Relaxed structures from a DFT study of the etch step (*NH)(*O)2SiF + CH3F(g) → (*NH)(*O)SiF2 + *OCH3 (CH3F breaking the Si-O back bond; NH in place of one of the site's O neighbours) on α-cristobalite SiO2(101) with 4.9 single silanols per nm²

They can include metastable forms, forms that only their symmetry keeps from distorting, and reference structures, such as a clean host or a free molecule. Many lattices were held, and may come from another functional. Learned potentials proposed many of the starting structures, and made any amorphous part.

A slab (1 C, 2 F, 19 H, 1 N, 62 O and 32 Si atoms), relaxed in r2SCAN+rVV10 with the first 40 atoms held:
117
Lattice="12.8567 0 0 -2.0524 12.6918 0 0 0 25" pbc="T T F"
H 7.08 2.814 6
H 3.353 5.987 6
H -0.375 9.16 6
H 8.755 12.333 6
H 1.73 0.184 6.474
H 10.859 3.357 6.474
H 7.132 6.53 6.474
H 3.405 9.703 6.474
O 5.86 1.102 7.332
O 2.133 4.275 7.332
O 11.262 7.448 7.332
O 7.535 10.621 7.332
Si 6.589 2.542 7.355
Si 2.862 5.715 7.355
Si -0.866 8.888 7.355
Si 8.264 12.061 7.355
Si 2.254 0.295 7.843
O 9.267 0.518 7.774
Si 11.383 3.467 7.843
O 5.539 3.691 7.774
Si 7.656 6.64 7.843
O 1.812 6.864 7.774
Si 3.929 9.813 7.843
O 10.941 10.037 7.774
O 0 2.816 7.898
O 9.129 5.989 7.898
O 5.402 9.162 7.898
O 1.675 12.335 7.898
Si 5.232 0.017 8.345
O 2.383 1.84 8.29
Si 1.505 3.19 8.345
O 11.512 5.013 8.29
Si 10.634 6.363 8.345
O 7.785 8.186 8.29
Si 6.907 9.536 8.345
O 4.058 11.358 8.29
O 7.806 2.577 8.414
O 4.078 5.75 8.414
O 0.351 8.923 8.414
O 9.481 12.096 8.414
Si 10.779 11.24 8.845
Si 9.105 1.717 8.855
O 10.409 2.672 8.867
Si 5.376 4.891 8.856
O 6.68 5.847 8.866
Si 1.648 8.064 8.851
O 2.954 9.019 8.868
O -0.771 12.19 8.867
O 5.235 0.628 9.846
O 1.564 3.894 9.788
O 10.656 7.02 9.82
O 6.943 10.156 9.833
O 1.428 7.493 10.346
O 10.558 10.668 10.337
O 8.927 1.126 10.355
O 5.186 4.309 10.355
O 0.267 2.131 11.178
Si 0.944 3.599 11.237
Si 4.626 0.366 11.317
O 9.208 5.389 11.256
Si 10.018 6.787 11.282
O 5.513 8.477 11.276
Si 6.302 9.891 11.285
O 1.822 11.624 11.319
O -0.144 4.731 11.604
O 5.257 11.086 11.61
O 3.606 1.552 11.712
O 9.029 8.006 11.652
Si 9.523 1.378 11.845
Si -1.75 10.856 11.845
Si 5.718 4.478 11.879
Si 1.953 7.635 11.87
O 11.019 0.791 12.033
O 7.196 3.858 12.048
O 3.432 7.009 12.008
O -0.306 10.146 11.997
O 9.642 2.962 12.151
O -1.537 12.412 12.23
Si 12.567 1.12 12.317
O 2.134 3.671 12.323
Si 8.726 4.281 12.341
O 5.816 6.037 12.292
O 2.072 9.187 12.324
O 5.828 0.382 12.409
O 11.207 6.762 12.379
Si 4.96 7.399 12.361
O 7.452 9.928 12.417
Si 1.211 10.556 12.37
Si -0.361 5.862 12.747
Si 5.118 12.241 12.73
Si 3.383 2.753 12.784
O 0.935 6.83 12.836
Si 8.81 9.128 12.807
N 8.52 0.541 12.941
O 4.714 3.667 12.859
O 10.059 10.155 12.851
O -0.087 1.816 13.779
O 8.853 4.865 13.849
O 1.335 11.272 13.827
H 8.947 0.435 13.855
O 5.167 7.979 13.867
H 0.831 1.85 14.101
H 4.85 8.865 14.066
F 4.916 11.491 14.127
O 2.88 2.188 14.216
O -0.711 5.143 14.165
H 9.743 5.056 14.173
H -0.412 4.232 14.276
O 8.693 8.496 14.288
H 7.939 7.923 14.463
H 0.776 10.967 14.545
H 3.356 1.535 14.752
H 3.145 11.849 15.676
H 5.751 0.852 15.826
F 3.773 0.519 16.147
C 5.108 0.078 16.246
H 3.273 12.617 17.303

A slab (1 C, 2 F, 19 H, 1 N, 62 O and 32 Si atoms), relaxed in r2SCAN+rVV10 with the first 40 atoms held:
117
Lattice="12.8567 0 0 -2.0524 12.6918 0 0 0 25" pbc="T T F"
H 7.08 2.814 6
H 3.353 5.987 6
H -0.375 9.16 6
H 8.755 12.333 6
H 1.73 0.184 6.474
H 10.859 3.357 6.474
H 7.132 6.53 6.474
H 3.405 9.703 6.474
O 5.86 1.102 7.332
O 2.133 4.275 7.332
O 11.262 7.448 7.332
O 7.535 10.621 7.332
Si 6.589 2.542 7.355
Si 2.862 5.715 7.355
Si -0.866 8.888 7.355
Si 8.264 12.061 7.355
Si 2.254 0.295 7.843
O 9.267 0.518 7.774
Si 11.383 3.467 7.843
O 5.539 3.691 7.774
Si 7.656 6.64 7.843
O 1.812 6.864 7.774
Si 3.929 9.813 7.843
O 10.941 10.037 7.774
O 0 2.816 7.898
O 9.129 5.989 7.898
O 5.402 9.162 7.898
O 1.675 12.335 7.898
Si 5.232 0.017 8.345
O 2.383 1.84 8.29
Si 1.505 3.19 8.345
O 11.512 5.013 8.29
Si 10.634 6.363 8.345
O 7.785 8.186 8.29
Si 6.907 9.536 8.345
O 4.058 11.358 8.29
O 7.806 2.577 8.414
O 4.078 5.75 8.414
O 0.351 8.923 8.414
O 9.481 12.096 8.414
Si 5.37 4.889 8.833
Si 10.777 11.24 8.848
Si 9.103 1.717 8.857
O 10.408 2.673 8.864
O 6.679 5.838 8.87
Si 1.656 8.064 8.858
O 2.955 9.026 8.866
O -0.768 12.186 8.868
O 5.289 0.636 9.844
O 1.55 3.846 9.817
O 10.699 6.993 9.83
O 6.888 10.166 9.835
O 5.084 4.235 10.278
O 10.533 10.69 10.346
O 8.911 1.148 10.357
O 1.519 7.484 10.36
O 0.184 2.098 11.195
Si 4.685 0.443 11.321
Si 0.904 3.546 11.258
O 9.242 5.37 11.266
Si 10.086 6.749 11.299
Si 6.359 9.814 11.313
O 5.796 8.297 11.364
O 2.034 11.647 11.454
O 3.482 1.513 11.562
O -0.158 4.698 11.627
O 9.098 7.974 11.65
O 7.198 3.709 11.747
Si 5.71 4.344 11.755
O -0.214 10.253 11.838
O 5.178 10.831 11.763
Si -1.705 10.857 11.832
Si 9.48 1.362 11.863
Si 2.032 7.637 11.894
O 10.945 0.692 11.981
O 3.54 7.079 12.085
O 9.614 2.941 12.204
Si 8.652 4.239 12.249
O 5.881 5.866 12.206
Si 12.47 1.076 12.317
O -1.571 12.406 12.284
O 2.075 3.566 12.38
O 11.258 6.717 12.414
Si 5.113 7.264 12.414
O 2.049 9.178 12.366
O 7.588 10.01 12.362
Si 1.264 10.58 12.408
O 5.786 0.808 12.457
Si 3.374 2.662 12.696
O 4.702 3.577 12.766
Si -0.283 5.835 12.784
O 1.019 6.786 12.818
Si 8.875 9.117 12.771
O 10.187 10.062 12.862
N 8.493 0.604 13.029
H 4.195 9.585 13.134
C 4.644 10.569 13.069
H 6.69 12.318 13.148
H 3.859 11.286 13.276
Si 6.943 0.985 13.558
O 8.617 4.909 13.732
O 12.562 1.786 13.783
H 5.418 10.643 13.842
O 1.246 11.125 13.935
O 5.31 7.719 13.957
O 3.147 1.882 14.121
F 6.943 2.475 14.113
H 1.102 12.065 14.089
H 0.575 1.789 14.199
O -0.424 5.153 14.244
H 6.221 7.863 14.248
O 8.487 8.445 14.203
H 12.072 4.26 14.27
H 8.229 4.366 14.425
H 9.004 7.681 14.482
F 6.553 0.154 14.845
H 3.445 2.325 14.921

A slab (1 C, 2 F, 19 H, 1 N, 62 O and 32 Si atoms), relaxed in r2SCAN+rVV10 with the first 40 atoms held:
117
Lattice="12.8567 0 0 -2.0524 12.6918 0 0 0 25" pbc="T T F"
H 7.08 2.814 6
H 3.353 5.987 6
H -0.375 9.16 6
H 8.755 12.333 6
H 1.73 0.184 6.474
H 10.859 3.357 6.474
H 7.132 6.53 6.474
H 3.405 9.703 6.474
O 5.86 1.102 7.332
O 2.133 4.275 7.332
O 11.262 7.448 7.332
O 7.535 10.621 7.332
Si 6.589 2.542 7.355
Si 2.862 5.715 7.355
Si -0.866 8.888 7.355
Si 8.264 12.061 7.355
Si 2.254 0.295 7.843
O 9.267 0.518 7.774
Si 11.383 3.467 7.843
O 5.539 3.691 7.774
Si 7.656 6.64 7.843
O 1.812 6.864 7.774
Si 3.929 9.813 7.843
O 10.941 10.037 7.774
O 0 2.816 7.898
O 9.129 5.989 7.898
O 5.402 9.162 7.898
O 1.675 12.335 7.898
Si 5.232 0.017 8.345
O 2.383 1.84 8.29
Si 1.505 3.19 8.345
O 11.512 5.013 8.29
Si 10.634 6.363 8.345
O 7.785 8.186 8.29
Si 6.907 9.536 8.345
O 4.058 11.358 8.29
O 7.806 2.577 8.414
O 4.078 5.75 8.414
O 0.351 8.923 8.414
O 9.481 12.096 8.414
Si 5.375 4.891 8.837
Si 10.776 11.24 8.848
Si 9.103 1.717 8.859
O 10.409 2.672 8.863
O 6.678 5.845 8.867
Si 1.653 8.063 8.859
O 2.954 9.023 8.867
O -0.768 12.185 8.869
O 5.275 0.628 9.847
O 1.556 3.833 9.822
O 10.7 7.028 9.812
O 6.883 10.168 9.833
O 5.137 4.245 10.295
O 10.518 10.694 10.346
O 8.911 1.158 10.365
O 1.495 7.482 10.361
O 0.144 2.098 11.187
O 9.202 5.385 11.163
Si 4.656 0.455 11.321
Si 0.882 3.537 11.25
Si 10.035 6.77 11.252
Si 6.321 9.845 11.305
O 5.719 8.341 11.368
O 3.465 1.546 11.541
O 1.988 11.664 11.472
O -0.178 4.703 11.588
O 9.04 7.986 11.607
O 5.154 10.887 11.728
Si 5.71 4.391 11.794
Si -1.744 10.855 11.841
Si 9.463 1.401 11.873
O 7.206 3.783 11.88
Si 1.981 7.63 11.904
O -0.254 10.254 11.859
O 10.917 0.711 12.04
O 3.487 7.074 12.105
O 9.648 2.988 12.154
Si 8.7 4.291 12.248
O 5.854 5.922 12.224
Si 12.452 1.085 12.331
O -1.609 12.404 12.3
O 2.026 3.553 12.402
O 11.196 6.732 12.381
Si 5.057 7.304 12.427
O 1.996 9.171 12.376
O 7.545 10.02 12.365
Si 1.226 10.584 12.422
O 5.754 0.824 12.456
Si 3.357 2.68 12.692
Si -0.362 5.831 12.74
O 4.66 3.626 12.762
O 0.955 6.767 12.816
Si 8.824 9.109 12.754
O 10.137 10.053 12.856
C 4.602 10.61 13.024
N 8.456 0.693 13.053
H 4.139 9.63 13.063
H 3.826 11.332 13.237
H 6.719 12.45 13.294
Si 6.89 1.025 13.579
O 8.789 4.967 13.73
O -0.241 1.816 13.786
H 5.367 10.659 13.805
O 5.235 7.771 13.967
O 1.213 11.121 13.951
O 3.159 1.896 14.121
H 1.112 12.067 14.105
H 0.606 1.676 14.227
F 6.788 2.486 14.168
H -0.433 4.182 14.24
H 9.623 4.818 14.195
O -0.705 5.105 14.156
O 8.444 8.395 14.167
H 8.826 7.526 14.335
H 6.141 7.907 14.273
F 6.539 0.13 14.836
H 3.634 2.246 14.88

A slab (1 C, 2 F, 19 H, 1 N, 62 O and 32 Si atoms), relaxed in r2SCAN+rVV10 with the first 40 atoms held:
117
Lattice="12.8567 0 0 -2.0524 12.6918 0 0 0 25" pbc="T T F"
H 7.08 2.814 6
H 3.353 5.987 6
H -0.375 9.16 6
H 8.755 12.333 6
H 1.73 0.184 6.474
H 10.859 3.357 6.474
H 7.132 6.53 6.474
H 3.405 9.703 6.474
O 5.86 1.102 7.332
O 2.133 4.275 7.332
O 11.262 7.448 7.332
O 7.535 10.621 7.332
Si 6.589 2.542 7.355
Si 2.862 5.715 7.355
Si -0.866 8.888 7.355
Si 8.264 12.061 7.355
Si 2.254 0.294 7.843
O 9.266 0.518 7.774
Si 11.383 3.467 7.843
O 5.539 3.691 7.774
Si 7.656 6.64 7.843
O 1.812 6.864 7.774
Si 3.929 9.813 7.843
O 10.942 10.037 7.774
O 0 2.816 7.898
O 9.129 5.989 7.898
O 5.402 9.162 7.898
O 1.675 12.335 7.898
Si 5.232 0.017 8.345
O 2.383 1.84 8.29
Si 1.505 3.19 8.345
O 11.512 5.013 8.29
Si 10.634 6.363 8.345
O 7.785 8.186 8.29
Si 6.907 9.536 8.345
O 4.058 11.358 8.29
O 7.806 2.577 8.414
O 4.078 5.75 8.414
O 0.351 8.923 8.414
O 9.48 12.096 8.414
Si 5.368 4.888 8.838
Si 10.777 11.24 8.848
Si 9.105 1.718 8.86
O 10.408 2.675 8.864
O 6.678 5.838 8.87
Si 1.656 8.065 8.856
O 2.955 9.026 8.868
O -0.767 12.184 8.869
O 5.302 0.632 9.845
O 1.544 3.86 9.809
O 10.697 6.991 9.831
O 6.884 10.156 9.84
O 5.069 4.239 10.282
O 10.536 10.684 10.345
O 8.929 1.16 10.365
O 1.508 7.489 10.359
O 0.176 2.121 11.192
Si 0.894 3.57 11.25
Si 4.668 0.464 11.312
O 9.211 5.382 11.26
Si 10.065 6.754 11.293
Si 6.343 9.802 11.312
O 5.778 8.285 11.368
O 2.007 11.665 11.438
O 3.474 1.542 11.516
O -0.172 4.725 11.61
O 9.084 7.99 11.629
O 7.169 3.715 11.754
Si 5.672 4.331 11.771
O 5.16 10.824 11.75
Si -1.733 10.871 11.84
Si 9.47 1.388 11.881
Si 2.009 7.645 11.894
O -0.244 10.255 11.895
O 10.941 0.74 12.036
O 3.513 7.09 12.101
O 9.582 2.966 12.229
O 5.836 5.854 12.232
Si 12.477 1.109 12.335
Si 8.616 4.261 12.255
O -1.595 12.421 12.271
O 2.064 3.61 12.368
O 11.226 6.724 12.419
Si 5.088 7.261 12.425
O 2.032 9.193 12.36
O 7.562 10.003 12.373
Si 1.252 10.599 12.386
O 5.742 0.81 12.48
Si 3.324 2.655 12.694
O 4.672 3.547 12.771
Si -0.311 5.844 12.781
O 0.979 6.819 12.821
Si 8.854 9.112 12.769
O 10.153 10.077 12.867
N 8.463 0.609 13.018
H 4.183 9.594 13.138
C 4.629 10.579 13.06
H 6.639 12.314 13.096
H 3.846 11.301 13.257
Si 6.92 0.997 13.563
O 8.57 4.959 13.726
O -0.222 1.821 13.793
H 5.404 10.663 13.83
O 1.282 11.303 13.863
O 5.285 7.735 13.963
H 0.682 1.869 14.139
O 2.959 1.925 14.106
F 6.937 2.485 14.116
H 3.276 1.022 14.237
O -0.46 5.156 14.234
O 8.486 8.409 14.191
H 12.172 4.219 14.259
H 6.196 7.87 14.257
H 8.179 4.428 14.426
H 8.932 7.579 14.396
H 1.002 10.781 14.62
F 6.537 0.16 14.849
